Relaxed surfaces of V9B16Hg2 (Immm)

Miller indices refer to the conventional cell with roughly a = 3.0 Å, b = 3.0 Å, c = 54.2 Å. A slab's termination, or an adsorbate's site, needn't be the most stable one. Unless it was free, the lattice is the bulk crystal's, which may come from another functional.

A (001) slab (16 B, 2 Hg and 9 V atoms), relaxed in r2SCAN:
27
Lattice="2.9742 0 0 0 3.0131 0 0 0 39.1501" pbc="T T F"
Hg 0 0 7.363
V 1.487 1.507 9.366
B 0 0 10.046
B 1.487 0 10.926
V 0 1.507 11.815
B 1.487 0 12.673
B 0 0 13.538
V 1.487 1.507 14.404
B 0 0 15.263
B 1.487 0 16.128
V 0 1.507 16.98
B 1.487 0 17.851
B 0 0 18.714
V 1.487 1.507 19.575
B 0 0 20.437
B 1.487 0 21.3
V 0 1.507 22.17
B 1.487 0 23.022
B 0 0 23.887
V 1.487 1.507 24.747
B 0 0 25.612
B 1.487 0 26.477
V 0 1.507 27.335
B 1.487 0 28.224
B 0 0 29.104
V 1.487 1.507 29.785
Hg 0 0 31.787

A (116) slab (80 B, 10 Hg and 45 V atoms), relaxed in r2SCAN with the first 51 atoms held:
135
Lattice="4.2337 0 0 -0.0825 27.793 0 0 0 24.944" pbc="T T F"
B 4.124 24.079 10.613
V 4.179 6.003 10.719
B 3.079 19.614 10.652
Hg 2.034 15.823 10.85
B 2.062 6.845 10.917
V 0.962 20.483 10.856
B 1.017 2.404 10.962
B 3.079 21.314 11.051
V 3.134 3.252 11.161
V 4.151 17.847 11.325
B 1.017 4.081 11.355
B 4.124 27.438 11.401
B 2.034 18.517 11.482
V 2.089 0.484 11.598
B 2.062 10.244 11.715
B 4.206 1.322 11.795
B 3.079 24.68 11.841
V 4.179 10.914 11.872
V 0.962 25.508 12.035
B 1.017 7.446 12.145
B 3.079 26.356 12.235
V 3.134 8.277 12.34
Hg 2.062 12.937 12.347
B 2.034 21.916 12.28
B 1.017 9.146 12.544
V 4.151 22.757 12.477
B 4.206 4.682 12.583
B 0.99 19.13 12.713
B 2.034 23.595 12.674
V 2.089 5.519 12.78
Hg 4.179 15.34 12.91
V 3.107 19.999 12.917
B 3.162 1.921 13.023
B 4.206 6.361 12.978
B 0.99 20.831 13.112
V 1.045 2.769 13.222
B 3.162 3.597 13.416
V 2.062 17.363 13.385
B 4.179 18.033 13.543
B 2.034 26.954 13.462
V 0 0 13.659
B -0.028 9.76 13.775
B 2.117 0.839 13.856
V 2.089 10.43 13.932
B 0.99 24.196 13.902
V 3.107 25.024 14.096
B 3.162 6.962 14.206
B -0.055 21.432 14.34
B 0.99 25.872 14.295
V 1.045 7.794 14.401
Hg -0.028 12.453 14.407
B 4.191 0.646 7.308
V 2.028 1.397 7.651
B 4.2 2.25 7.68
B 2.088 11.2 7.687
B 3.064 25.636 7.755
B 3.002 27.291 7.812
V 4.055 11.93 8.024
Hg 1.979 14.05 7.959
V 0.892 26.521 8.02
B 1.004 8.414 8.057
B 0.919 10.084 8.185
B 1.992 22.871 8.197
V 3.042 9.269 8.334
B 1.942 24.535 8.325
B 4.177 5.638 8.48
Hg 4.112 16.294 8.544
V 4.057 23.748 8.46
B 4.113 7.306 8.602
B 0.935 20.074 8.625
B 3.069 2.935 8.729
B 0.875 21.756 8.749
V 1.988 6.533 8.755
V 2.991 20.99 8.91
V 0.947 3.717 9.118
B 3.055 4.591 9.136
B 2.098 0.105 9.332
V 1.935 18.316 9.314
B 4.089 19.042 9.377
V 4.207 0.956 9.584
B 2.09 1.809 9.739
B 4.174 10.656 9.668
V 2.034 11.376 9.799
B 0.954 25.145 9.751
V 3.059 25.983 10.007
B 3.124 7.902 10.054
B 4.138 22.387 10.188
B 0.941 26.828 10.169
V 0.998 8.75 10.305
Hg 4.155 13.51 10.304
V 2.007 23.245 10.438
B 2.067 5.156 10.497
B 3.113 9.597 10.497
V 2.061 22.272 14.518
B 2.11 4.212 14.649
B 3.163 8.662 14.598
V -0.004 5.046 14.81
B 3.127 18.679 14.759
B -0.065 23.122 14.769
Hg 2.085 14.764 14.95
V 1.009 19.527 14.953
B 1.047 1.436 15.078
B 2.1 5.896 15.068
V 3.166 2.293 15.232
B 3.116 20.372 15.198
B 1.038 3.14 15.486
V -0.029 16.897 15.458
B 2.065 17.621 15.587
B 0.003 26.445 15.667
V 2.105 27.321 15.695
B 2.15 9.234 15.875
V 0.069 9.96 15.944
B 0.069 0.304 16.09
V 1.066 24.503 16.055
B 3.185 23.732 16.222
V 3.244 7.286 16.345
B 3.118 25.398 16.333
B 1.124 6.519 16.499
V 0.015 21.751 16.498
B 1.068 8.203 16.629
B 2.125 20.964 16.641
Hg 2.133 11.98 16.715
V 2.164 4.523 16.798
B 2.068 22.625 16.763
V 3.198 19.007 16.921
B 0.054 3.749 16.994
B 3.173 0.995 17.136
B -0.001 5.409 17.058
B 1.087 18.192 17.072
V 1.11 1.848 17.166
V 2.186 16.345 17.23
B 1.003 19.862 17.198
Hg 0.032 14.224 17.299
B 3.183 2.6 17.508
B 4.151 17.078 17.569

A (116) slab (80 B, 10 Hg and 45 V atoms), relaxed in r2SCAN with the first 57 atoms held:
135
Lattice="4.2337 0 0 -0.0825 27.793 0 0 0 26.4457" pbc="T T F"
B 3.024 20.581 11.092
B 4.069 25.046 11.053
V 4.124 6.97 11.159
Hg 1.979 16.79 11.289
V 0.907 21.45 11.296
B 0.962 3.372 11.401
B 2.007 7.812 11.356
B 3.024 22.282 11.491
V 3.079 4.22 11.6
B 4.151 0.612 11.841
B 0.962 5.048 11.795
V 4.096 18.814 11.764
B 1.979 19.484 11.921
V 2.034 1.451 12.038
B 4.151 2.289 12.235
B 2.007 11.211 12.154
V 4.124 11.881 12.311
B 3.024 25.647 12.281
V 0.907 26.475 12.475
B 0.962 8.413 12.585
B 1.979 22.883 12.719
B 3.024 27.323 12.674
V 3.079 9.245 12.78
Hg 2.007 13.904 12.786
V 4.096 23.725 12.917
B 4.151 5.649 13.023
B 0.962 10.113 12.984
B 1.979 24.562 13.113
V 2.034 6.486 13.219
B 0.935 20.098 13.153
Hg 4.124 16.307 13.35
B 4.151 7.328 13.417
V 3.052 20.966 13.356
B 3.107 2.888 13.462
B 0.935 21.798 13.552
V 0.99 3.736 13.661
V 2.007 18.33 13.825
B 2.062 0.129 13.902
B 3.107 4.564 13.855
B 4.124 19 13.982
V 4.179 0.967 14.098
B 4.151 10.727 14.215
B 2.062 1.806 14.295
B 0.935 25.163 14.341
V 2.034 11.397 14.372
V 3.052 25.991 14.536
B 3.107 7.929 14.645
B 0.935 26.839 14.735
V 0.99 8.761 14.84
Hg 4.151 13.421 14.847
B 4.124 22.399 14.78
B 3.107 9.63 15.044
V 2.007 23.241 14.977
B 2.062 5.165 15.084
B 3.079 19.614 15.213
B 4.124 24.079 15.174
V 4.179 6.003 15.28
B 0.966 4.373 7.31
V 3.035 5.134 7.65
B 0.963 5.97 7.687
B 4.148 1.578 7.756
B 4.087 3.234 7.824
V 1.974 2.459 8.021
B 2.995 26.609 8.193
B 3.024 0.478 8.317
V 0.823 27.486 8.46
B 1.933 23.84 8.634
B 4.077 6.76 8.656
B 1.881 25.502 8.752
V 3.998 24.716 8.899
B 0.879 21.043 9.064
V 1.962 7.366 9.17
Hg 4.093 17.25 9.228
B 0.817 22.725 9.188
B 3.099 3.838 9.335
B 4.124 8.285 9.321
V 2.934 21.959 9.35
V 0.971 4.681 9.585
B 3.095 5.547 9.729
B 2.033 1.081 9.752
V 1.879 19.291 9.764
B 4.03 20.01 9.814
V 4.14 1.92 10.004
B 2.019 2.768 10.17
B 4.142 11.668 10.173
Hg 3.998 14.403 10.152
B 0.897 26.116 10.187
B 2.995 8.939 10.372
V 3.005 26.965 10.438
V 1.846 12.413 10.468
B 0.971 0.008 10.61
B 4.081 23.354 10.626
V 0.876 9.708 10.742
B 2.981 10.615 10.777
V 1.949 24.213 10.879
B 2.012 6.129 10.956
V 0.955 20.491 15.394
B 2.063 6.838 15.476
Hg 2.04 15.684 15.492
B 3.064 21.33 15.638
B 1.087 2.38 15.674
V 3.197 3.254 15.694
V 4.155 17.86 15.91
V 2.142 0.438 16.05
B 2.007 18.58 16.033
B 1.082 4.045 16.071
B 2.048 10.233 16.244
B -0.05 27.457 16.205
B 4.201 1.329 16.338
V 4.154 10.884 16.487
V 1.014 25.476 16.49
B 3.135 24.69 16.639
B 0.991 7.41 16.703
V 3.133 8.27 16.848
B 3.068 26.351 16.762
Hg 2.012 13.039 16.898
V -0.039 22.72 16.935
B 4.185 4.688 17.129
B 1.001 9.121 17.06
B 2.074 21.933 17.081
B 2.018 23.594 17.204
V 2.123 5.603 17.266
V 3.142 19.979 17.364
B 1.031 19.166 17.513
B 0.949 20.834 17.641
V 2.126 17.329 17.689
B 0.003 6.22 17.793
B 4.108 18.031 18.015
Hg 0.012 15.406 18.343
B -0.018 9.695 18.365
V 2.142 10.443 18.371
B 3.133 7.032 18.763
V 1.07 7.855 18.781
Hg 4.122 12.541 18.922
B 3.117 8.657 19.106

A (114) slab (80 B, 10 Hg and 45 V atoms), relaxed in r2SCAN:
135
Lattice="4.2337 0 0 2.0619 27.387 0 0 0 24.7913" pbc="T T F"
B 4.135 22.18 7.252
B 3.154 2.619 7.488
V 1.972 22.958 7.53
B 4.149 23.806 7.505
V 0.989 3.391 7.778
B 3.165 4.242 7.755
B 4.243 10.457 7.83
Hg 4.163 13.211 7.767
B 3.015 21.071 7.835
B 3.071 19.396 7.864
Hg 2.088 15.504 8.041
B 2.042 1.507 8.056
V 1.985 11.183 8.095
V 5.132 20.332 8.089
B 4.165 27.236 8.102
V 4.161 0.765 8.318
B 3.169 7.683 8.365
B 3.084 9.363 8.398
B 3.029 24.564 8.505
V 0.97 8.574 8.592
V 4.052 17.684 8.665
B 1.973 18.435 8.673
B 2.035 4.997 8.751
V 5.145 25.357 8.847
B 3.031 26.238 8.825
V 4.149 5.796 9.09
B 2.037 6.671 9.072
B 2.045 21.787 9.299
B 1.058 2.207 9.541
V 4.151 22.653 9.501
B 2.05 23.505 9.591
V 3.167 3.07 9.743
B 1.058 3.931 9.832
B 2.104 10.035 9.846
V 4.191 10.754 9.947
B 5.187 19.074 9.915
V 3.064 19.939 10.088
B 2.039 26.883 10.136
Hg 2.083 12.91 10.238
B 5.197 20.787 10.209
V 2.094 0.346 10.337
Hg 4.204 15.279 10.326
B 4.214 1.199 10.448
B 1.045 7.308 10.394
V 3.158 8.161 10.59
V 2.058 17.361 10.616
B 1.045 9.026 10.737
B 4.156 18.013 10.807
B 5.202 24.178 10.755
V 3.091 25.028 10.908
B 4.212 4.598 11
B 5.209 25.872 11.04
V 2.096 5.454 11.158
B 4.219 6.294 11.289
B 4.166 21.455 11.415
V 2.057 22.304 11.542
B 3.182 1.87 11.658
B 4.171 23.149 11.692
V 1.072 2.721 11.786
B 3.184 3.565 11.933
B 4.244 9.724 11.933
V 2.121 10.419 12.026
B 3.102 18.705 11.986
V 5.218 19.584 12.136
B 4.175 26.542 12.247
Hg 4.212 12.441 12.341
B 3.108 20.424 12.294
V 0 0 12.396
B 2.121 0.845 12.544
B 3.187 6.963 12.497
Hg 2.083 14.946 12.45
V 1.077 7.803 12.656
B 3.194 8.682 12.805
V 4.174 16.968 12.765
B 2.052 17.663 12.859
B 3.111 23.822 12.858
V 5.224 24.666 13.005
B 2.125 4.238 13.1
B 3.114 25.517 13.133
V 4.239 5.083 13.25
B 2.13 5.932 13.376
B 2.077 21.093 13.503
V 4.2 21.933 13.633
B 1.086 1.515 13.752
B 2.083 22.789 13.791
V 3.204 2.359 13.883
B 1.094 3.209 14.037
B 2.139 9.374 13.985
B 5.251 18.361 14.054
V 4.238 10.026 14.176
V 3.138 19.226 14.202
B 2.082 26.188 14.344
B 5.25 20.079 14.397
Hg 2.091 12.108 14.466
V 4.202 27.041 14.455
B 1.099 6.6 14.583
Hg 4.212 14.477 14.553
B 4.256 0.504 14.655
V 3.232 7.448 14.703
V 2.104 16.633 14.845
B 1.108 8.313 14.877
B 4.192 17.352 14.945
B 5.238 23.456 14.959
V 3.128 24.317 15.048
B 4.246 3.882 15.2
V 2.144 4.734 15.29
B 5.238 25.18 15.251
B 4.251 5.6 15.493
B 4.259 20.716 15.72
V 2.147 21.591 15.702
V 1.15 2.03 15.944
B 3.265 1.149 15.967
B 4.261 22.39 16.04
B 4.322 8.952 16.118
V 2.244 9.703 16.126
V 5.325 18.813 16.199
B 3.267 2.823 16.287
B 3.212 18.024 16.394
B 3.127 19.704 16.427
V 2.134 26.622 16.474
B 2.13 0.151 16.689
V 1.163 7.055 16.702
V 4.31 16.204 16.696
B 4.254 25.88 16.736
Hg 4.208 11.883 16.75
B 3.225 7.991 16.927
B 3.281 6.316 16.956
Hg 2.133 14.176 17.025
B 2.053 16.93 16.962
B 3.131 23.145 17.037
V 5.307 23.996 17.014
B 2.147 3.581 17.286
V 4.323 4.429 17.261
B 3.141 24.768 17.304
B 2.16 5.207 17.539

A (112) slab (80 B, 10 Hg and 45 V atoms), relaxed in r2SCAN with the first 54 atoms held:
135
Lattice="4.2337 0 0 -0.0275 27.1405 0 0 0 25.2917" pbc="T T F"
B 1.072 6.799 10.647
V 3.189 7.651 10.714
B 0 20.957 10.693
B 1.072 8.541 10.784
V 2.117 21.819 10.761
B 0 22.677 10.828
B 0 26.117 11.097
B 0.028 0.694 11.231
V 2.117 26.975 11.164
B 0.028 4.134 11.5
B 3.189 18.27 11.545
V 2.144 4.992 11.568
B 0.028 5.854 11.635
V 1.072 19.159 11.614
B 3.189 20.011 11.681
B 0.028 9.334 11.907
V 2.144 10.02 11.961
B 3.189 23.457 11.951
V 1.072 24.305 12.017
Hg 0.028 12.093 12.123
B 3.189 25.173 12.085
Hg 2.144 14.553 12.316
B 3.217 1.472 12.354
V 1.1 2.34 12.422
B 3.217 3.188 12.488
V 0.028 16.625 12.478
B 2.144 17.311 12.531
B 3.217 6.634 12.758
V 1.1 7.486 12.824
B 2.144 20.792 12.804
B 3.217 8.376 12.894
V 0.028 21.654 12.871
B 2.144 22.512 12.938
B 2.144 25.952 13.207
B 2.172 0.529 13.342
V 0.028 26.81 13.274
B 2.172 3.969 13.611
V 0.055 4.827 13.678
B 2.172 5.688 13.745
B 1.1 18.105 13.655
V 3.217 18.994 13.725
B 1.1 19.846 13.791
B 2.172 9.169 14.018
V 0.055 9.855 14.071
B 1.1 23.292 14.061
V 3.217 24.14 14.127
Hg 2.172 11.927 14.233
B 1.1 25.008 14.195
Hg 0.055 14.388 14.426
B 1.127 1.307 14.464
V 3.244 2.175 14.532
B 1.127 3.023 14.598
V 2.172 16.46 14.588
B 0.055 17.146 14.642
B 0.012 4.498 7.303
B 0.021 6.138 7.428
V 2.081 5.295 7.524
Hg 4.108 12.535 7.599
B 0.046 9.652 7.782
Hg 1.982 14.837 7.76
B 3.168 23.83 7.752
B 3.18 25.472 7.877
B 3.136 3.444 7.971
V 1.975 10.455 7.999
V 1.001 24.626 7.974
B 3.205 1.795 8.168
V 1.023 2.722 8.298
B 3.129 6.994 8.343
B 2.148 17.644 8.403
B 2.059 22.775 8.429
B 3.109 8.698 8.519
V 4.077 16.819 8.488
V 1.01 7.79 8.631
B 2.114 21.123 8.607
V 4.18 22.045 8.747
B 2.051 26.307 8.809
B 2.073 0.863 8.977
V 4.167 27.129 9.081
B 0.978 18.465 9.282
B 2.149 4.277 9.385
B 0.989 20.183 9.414
V 0.017 5.157 9.504
B 2.143 6.027 9.522
V 3.108 19.337 9.532
B 2.14 9.442 9.816
V 0.007 10.181 9.843
B 1.074 23.601 9.829
Hg 2.108 12.349 10.02
V 3.18 24.479 9.958
B 1.072 25.344 9.981
B 1.079 1.622 10.226
Hg -0.009 14.63 10.191
V 3.189 2.488 10.347
B 1.072 3.35 10.371
V 2.125 16.791 10.359
B 0.021 17.519 10.452
B 1.112 6.451 14.86
V 3.26 7.321 14.878
B 0.056 20.638 14.915
B 1.12 8.204 14.968
V 2.171 21.501 14.951
B 0.049 22.364 15.069
B 0.027 25.779 15.314
V 2.149 26.645 15.336
B 0.053 0.384 15.462
B 3.228 17.959 15.729
V 2.25 4.663 15.758
V 1.127 18.839 15.781
B 0.136 3.8 15.867
B 3.218 19.71 15.901
B 0.131 5.502 16.04
V 2.257 9.689 16.116
B 0.099 8.959 16.167
V 1.169 23.99 16.212
B 3.291 23.116 16.332
V 1.181 1.937 16.546
Hg 0.065 11.812 16.539
B 3.282 24.815 16.485
V 0.131 16.307 16.627
B 3.24 2.87 16.688
Hg 2.176 14.144 16.718
B 2.206 17.02 16.793
B 3.302 1.218 16.874
V 1.206 7.197 16.853
B 3.25 6.365 16.961
V 0.108 21.261 16.993
B 3.246 8.029 17.061
B 2.165 22.171 17.131
B 2.225 20.513 17.305
V 0.094 26.5 17.318
B 2.154 25.654 17.416
B 2.192 0.156 17.539
V 3.297 18.658 17.749
B 1.112 17.796 17.82
B 1.124 19.446 17.982

A (112) slab (80 B, 10 Hg and 45 V atoms), relaxed in r2SCAN with the first 48 atoms held:
135
Lattice="4.2337 0 0 -0.0275 27.1405 0 0 0 24.8848" pbc="T T F"
B 0 26.117 10.69
B 0.028 0.694 10.825
V 2.117 26.975 10.757
B 0.028 4.134 11.094
B 3.189 18.27 11.138
V 2.144 4.992 11.161
B 0.028 5.854 11.228
V 1.072 19.159 11.207
B 3.189 20.011 11.274
B 0.028 9.334 11.5
B 3.189 23.457 11.544
V 2.144 10.02 11.554
V 1.072 24.305 11.61
Hg 0.028 12.093 11.716
B 3.189 25.173 11.678
B 3.217 1.472 11.947
Hg 2.144 14.553 11.909
V 1.1 2.34 12.015
B 3.217 3.188 12.081
V 0.028 16.625 12.071
B 2.144 17.311 12.124
B 3.217 6.634 12.351
V 1.1 7.486 12.417
B 2.144 20.792 12.397
B 3.217 8.376 12.487
V 0.028 21.654 12.464
B 2.144 22.512 12.531
B 2.144 25.952 12.8
B 2.172 0.529 12.935
V 0.028 26.81 12.868
B 2.172 3.969 13.204
B 1.1 18.105 13.248
V 0.055 4.827 13.271
B 2.172 5.688 13.338
V 3.217 18.994 13.318
B 1.1 19.846 13.384
B 2.172 9.169 13.611
V 0.055 9.855 13.664
B 1.1 23.292 13.654
V 3.217 24.14 13.72
Hg 2.172 11.927 13.826
B 1.1 25.008 13.788
Hg 0.055 14.388 14.019
B 1.127 1.307 14.057
V 3.244 2.175 14.125
B 1.127 3.023 14.192
V 2.172 16.46 14.181
B 0.055 17.146 14.235
Hg 4.105 12.53 7.179
B 3.175 23.826 7.348
B 0.053 9.652 7.373
Hg 1.979 14.832 7.359
B 3.188 25.468 7.474
V 2.022 10.428 7.589
V 1.008 24.619 7.568
B 3.204 1.831 7.745
B 3.201 3.481 7.868
V 1.017 2.646 7.97
B 3.116 8.626 8.033
B 2.152 17.633 7.997
B 2.063 22.773 8.022
V 4.079 16.807 8.086
B 3.203 6.952 8.162
B 2.119 21.123 8.208
V 1.001 7.856 8.305
V 4.185 22.043 8.341
B 2.063 26.302 8.411
B 2.083 0.857 8.537
V 4.18 27.134 8.673
B 2.073 4.323 8.794
B 0.98 18.457 8.873
B 2.074 6.016 8.97
B 0.994 20.175 8.999
V 4.189 5.147 9.068
V 3.109 19.33 9.124
B 2.138 9.429 9.414
V -0.007 10.161 9.423
B 1.076 23.6 9.426
Hg 2.102 12.334 9.604
V 3.183 24.48 9.551
B 1.073 25.346 9.573
B 1.094 1.621 9.837
Hg -0.011 14.618 9.789
V 3.204 2.492 9.952
B 1.092 3.366 9.971
V 2.128 16.786 9.955
B 0.023 17.516 10.048
B 1.079 6.772 10.225
V 3.188 7.641 10.333
B 0.005 20.941 10.265
B 1.072 8.514 10.392
V 2.11 21.811 10.387
B 0.001 22.67 10.418
B 1.131 6.467 14.458
V 3.264 7.325 14.494
B 0.056 20.638 14.508
V 2.173 21.5 14.546
B 1.135 8.206 14.586
B 0.05 22.363 14.662
B 0.033 25.776 14.908
V 2.154 26.652 14.93
B 0.059 0.383 15.048
B 0.056 3.798 15.312
V 2.183 4.659 15.329
B 3.228 17.959 15.322
V 1.127 18.839 15.375
B 0.055 5.544 15.451
B 3.218 19.71 15.495
V 2.271 9.693 15.718
B 0.118 8.962 15.763
V 1.169 23.99 15.806
B 3.291 23.115 15.923
Hg 0.065 11.815 16.135
B 3.288 24.814 16.086
V 1.184 2.013 16.209
V 0.131 16.306 16.22
B 3.305 1.148 16.349
Hg 2.173 14.143 16.312
B 2.206 17.021 16.387
B 3.3 2.845 16.478
V 1.198 7.11 16.52
V 0.109 21.262 16.586
B 3.259 8.061 16.656
B 2.166 22.172 16.726
B 3.317 6.393 16.842
B 2.227 20.513 16.899
V 0.105 26.494 16.911
B 2.159 25.657 17.012
B 2.187 0.166 17.138
V 0.123 4.539 17.314
V 3.298 18.658 17.342
B 2.183 3.693 17.41
B 1.112 17.796 17.413
B 2.194 5.339 17.519
B 1.125 19.446 17.575

A (112) slab (80 B, 10 Hg and 45 V atoms), relaxed in r2SCAN with the first 51 atoms held:
135
Lattice="4.2337 0 0 -0.0275 27.1405 0 0 0 24.9187" pbc="T T F"
B 2.117 4.299 10.685
B 1.045 18.435 10.73
V 0 5.157 10.753
B 2.117 6.019 10.82
V 3.162 19.324 10.799
B 1.045 20.176 10.866
B 2.117 9.499 11.092
V 0 10.186 11.146
B 1.045 23.622 11.135
V 3.162 24.47 11.202
Hg 2.117 12.258 11.308
B 1.045 25.339 11.27
B 1.072 1.637 11.539
Hg 0 14.718 11.5
V 3.189 2.505 11.607
B 1.072 3.353 11.673
V 2.117 16.79 11.663
B 0 17.476 11.716
B 1.072 6.799 11.943
V 3.189 7.651 12.009
B 0 20.957 11.989
B 1.072 8.541 12.079
V 2.117 21.819 12.056
B 0 22.677 12.123
B 0 26.117 12.392
B 0.028 0.694 12.527
V 2.117 26.975 12.459
B 0.028 4.134 12.796
B 3.189 18.27 12.84
V 2.144 4.992 12.863
B 0.028 5.854 12.93
V 1.072 19.159 12.91
B 3.189 20.011 12.976
B 0.028 9.334 13.202
B 3.189 23.457 13.246
V 2.144 10.02 13.256
V 1.072 24.305 13.312
Hg 0.028 12.093 13.418
B 3.189 25.173 13.38
B 3.217 1.472 13.649
Hg 2.144 14.553 13.611
V 1.1 2.34 13.717
B 3.217 3.188 13.783
V 0.028 16.625 13.773
B 2.144 17.311 13.826
B 3.217 6.634 14.053
V 1.1 7.486 14.119
B 2.144 20.792 14.099
B 3.217 8.376 14.189
V 0.028 21.654 14.166
B 2.144 22.512 14.233
B 1.062 2.009 7.343
Hg 4.156 14.97 7.297
B 1.069 3.65 7.467
V 3.128 2.803 7.562
B 0.02 17.79 7.606
V 1.952 16.955 7.73
B 1.051 7.186 7.751
B 4.211 21.331 7.785
B 1.049 8.842 7.909
B -0.021 22.979 7.914
B 4.183 0.952 8.012
V 3.092 7.993 7.984
V 2.032 22.136 8.012
B -0.015 26.442 8.202
V 2.071 0.232 8.336
B 4.179 4.495 8.397
B 4.173 6.192 8.531
B 3.083 18.627 8.476
B 3.094 20.337 8.55
V 2.058 5.313 8.668
V 0.978 19.503 8.721
Hg 4.173 12.32 8.782
B 3.089 23.814 8.844
B 4.192 9.624 8.936
B 3.09 25.511 9.017
V 2.038 10.324 9.103
V 0.974 24.638 9.12
B 3.195 1.785 9.423
Hg 2.085 14.651 9.424
V 1.067 2.668 9.544
B 3.19 3.534 9.561
V 4.211 16.957 9.563
B 2.114 17.692 9.647
B 3.18 6.94 9.836
B 2.108 21.107 9.872
V 1.035 7.803 9.955
B 3.175 8.688 10.008
V -0.02 21.98 9.992
B 2.11 22.852 10.018
B 2.096 26.269 10.265
B 2.119 0.856 10.412
V -0.026 27.131 10.382
B 2.143 25.954 14.507
V 0.026 26.819 14.536
B 2.165 0.541 14.654
B 2.151 3.958 14.901
V 0.048 4.83 14.926
B 1.087 18.122 14.911
B 2.153 5.703 15.046
V 3.226 19.008 14.964
B 1.081 19.871 15.083
B 2.147 9.118 15.271
V 0.05 9.853 15.356
B 1.071 23.276 15.358
V 3.194 24.143 15.375
Hg 2.176 12.159 15.495
B 1.066 25.025 15.495
V 3.287 2.173 15.799
V 2.223 16.486 15.816
B 1.171 1.299 15.902
B 0.069 17.186 15.983
B 1.172 2.996 16.075
Hg 0.089 14.491 16.137
V 3.283 7.307 16.197
V 2.203 21.498 16.251
B 1.168 6.473 16.369
B 1.179 8.184 16.442
B 0.088 20.619 16.387
B 0.082 22.315 16.522
V 2.19 26.578 16.582
B 0.042 0.368 16.716
V 2.229 4.674 16.907
V 1.169 18.818 16.935
B 0.078 25.858 16.907
B 0.048 3.832 17.005
B 3.213 17.968 17.009
B 0.05 5.479 17.134
V 2.309 9.855 17.189
B 3.21 19.624 17.168
B 0.008 9.02 17.313
V 1.134 24.007 17.357
B 3.193 23.16 17.452
Hg 0.105 11.84 17.622
B 3.199 24.802 17.576

A (110) slab (80 B, 10 Hg and 45 V atoms), relaxed in r2SCAN with the first 69 atoms held:
135
Lattice="4.2337 0 0 -2.1169 27.0578 0 0 0 27.2601" pbc="T T F"
V 0.055 0 11.513
B 2.172 0.861 11.513
B 2.172 4.312 11.513
V 0.055 5.172 11.513
B 2.172 6.037 11.513
B 2.172 9.528 11.513
V 0.055 10.217 11.513
Hg 2.172 12.295 11.513
Hg 0.055 14.763 11.513
V 2.172 16.841 11.513
B 0.055 17.529 11.513
B 0.055 21.021 11.513
V 2.172 21.885 11.513
B 0.055 22.746 11.513
B 0.055 26.196 11.513
B 1.127 1.725 12.572
V 3.244 2.596 12.572
B 1.127 3.446 12.572
B 1.127 6.903 12.572
V 3.244 7.757 12.572
B 1.127 8.65 12.572
B -0.99 18.408 12.572
V 1.127 19.301 12.572
B -0.99 20.155 12.572
B -0.99 23.611 12.572
V 1.127 24.462 12.572
B -0.99 25.333 12.572
V 2.199 0 13.63
B 0.083 0.861 13.63
B 0.083 4.312 13.63
V 2.199 5.172 13.63
B 0.083 6.037 13.63
B 0.083 9.528 13.63
V 2.199 10.217 13.63
Hg 0.083 12.295 13.63
Hg 2.199 14.763 13.63
V 0.083 16.841 13.63
B 2.199 17.529 13.63
B 2.199 21.021 13.63
V 0.083 21.885 13.63
B 2.199 22.746 13.63
B -2.034 26.196 13.63
B 3.272 1.725 14.688
V 1.155 2.596 14.688
B 3.272 3.446 14.688
B 3.272 6.903 14.688
V 1.155 7.757 14.688
B 3.272 8.65 14.688
B 1.155 18.408 14.688
V -0.962 19.301 14.688
B 1.155 20.155 14.688
B 1.155 23.611 14.688
V -0.962 24.462 14.688
B 1.155 25.333 14.688
V 0.11 0 15.747
B 2.227 0.861 15.747
B 2.227 4.312 15.747
V 0.11 5.172 15.747
B 2.227 6.037 15.747
B 2.227 9.528 15.747
V 0.11 10.217 15.747
Hg 2.227 12.295 15.747
Hg 0.11 14.763 15.747
V 2.227 16.841 15.747
B 0.11 17.529 15.747
B 0.11 21.021 15.747
V 2.227 21.885 15.747
B 0.11 22.746 15.747
B 0.11 26.196 15.747
B 2.18 0.82 7.307
B 0.063 26.238 7.307
V 0.022 0 7.467
B 1.064 1.818 8.062
B -1.053 25.24 8.062
V 3.186 2.526 8.431
B 1.12 3.448 8.378
B -0.997 23.61 8.378
V 1.069 24.532 8.431
B -0.006 4.393 9.179
B 2.111 22.664 9.179
V 2.192 0 9.445
B 0.078 0.878 9.396
B 0.041 6.046 9.439
B 2.158 21.012 9.439
B -2.038 26.179 9.396
V 2.109 5.13 9.494
V -0.008 21.928 9.494
B 3.157 7.002 10.24
B 1.04 20.056 10.24
B 3.237 3.471 10.429
B 1.121 23.587 10.429
B 3.228 1.732 10.452
V 1.109 2.599 10.489
B 3.224 8.672 10.504
B 1.108 18.386 10.504
V -1.008 24.459 10.489
B 1.111 25.325 10.452
V 1.045 7.709 10.566
V -1.072 19.349 10.566
V 3.34 2.641 16.701
V 1.224 24.417 16.701
B 1.16 1.699 16.763
B 1.162 6.866 16.825
V 3.289 7.747 16.78
B 1.175 8.617 16.785
B -0.942 18.441 16.785
V 1.173 19.311 16.78
B -0.955 20.192 16.825
B -0.957 25.359 16.763
B 1.234 3.351 17.04
B -0.883 23.707 17.04
B 0.116 4.302 17.828
V 2.293 5.216 17.768
B 0.11 9.454 17.836
B 2.227 17.604 17.836
V 0.176 21.842 17.768
B 2.233 22.756 17.828
V 2.248 10.183 17.886
Hg 0.144 12.369 17.86
Hg 2.261 14.689 17.86
V 0.131 16.875 17.886
B 0.172 5.949 18.09
B 2.289 21.109 18.09
V 1.241 7.791 18.813
V -0.875 19.267 18.813
B 3.28 6.894 18.884
B 1.163 20.163 18.884
B 3.364 8.549 19.146
B 1.247 18.509 19.146
V 0.226 10.309 19.732
V 2.343 16.749 19.732
B 2.191 9.512 19.889
B 0.074 17.546 19.889
Hg 2.367 12.375 20.276
Hg 0.25 14.682 20.276
